Relaxed crystal structures

MgPt2 (Pnma), relaxed in r2SCAN:
{"group": "Pnma", "cell": {"a": 5.543, "b": 3.979, "c": 8.358}, "sites": [["Mg", "4c", 0.1401, 0.25, 0.0943], ["Pt", "4c", 0.1117, 0.25, 0.759], ["Pt", "4c", 0.1283, 0.25, 0.4208]]}

MgPdPt (Pnma), relaxed in r2SCAN:
{"group": "Pnma", "cell": {"a": 5.496, "b": 4.078, "c": 8.208}, "sites": [["Mg", "4c", 0.1528, 0.25, 0.0963], ["Pt", "4c", 0.0932, 0.25, 0.761], ["Pd", "4c", 0.1428, 0.25, 0.4236]]}

MgPtAu (Pnma), relaxed in r2SCAN:
{"group": "Pnma", "cell": {"a": 5.656, "b": 4.051, "c": 8.499}, "sites": [["Mg", "4c", 0.1461, 0.25, 0.0968], ["Pt", "4c", 0.1053, 0.25, 0.7642], ["Au", "4c", 0.1371, 0.25, 0.4203]]}

MgPtCu (Pnma), relaxed in r2SCAN:
{"group": "Pnma", "cell": {"a": 5.359, "b": 3.95, "c": 8.172}, "sites": [["Mg", "4c", 0.1491, 0.25, 0.0863], ["Cu", "4c", 0.1072, 0.25, 0.7464], ["Pt", "4c", 0.1452, 0.25, 0.4092]]}

MgIrGe (Pnma), relaxed in PBEsol:
{"group": "Pnma", "cell": {"a": 6.603, "b": 4.105, "c": 7.176}, "sites": [["Mg", "4c", 0.0151, 0.25, 0.6689], ["Ir", "4c", 0.1582, 0.25, 0.0414], ["Ge", "4c", 0.7908, 0.25, 0.1372]]}

MgIrGa (Pnma), relaxed in PBEsol:
{"group": "Pnma", "cell": {"a": 6.436, "b": 3.94, "c": 7.697}, "sites": [["Mg", "4c", 0.0327, 0.25, 0.6588], ["Ga", "4c", 0.148, 0.25, 0.0492], ["Ir", "4c", 0.7729, 0.25, 0.1441]]}

Mg2Ir (Pnma), relaxed in r2SCAN:
{"group": "Pnma", "cell": {"a": 5.51, "b": 4.297, "c": 8.243}, "sites": [["Mg", "4c", 0.0768, 0.25, 0.7122], ["Mg", "4c", 0.1643, 0.25, 0.0592], ["Ir", "4c", 0.67, 0.25, 0.1138]]}
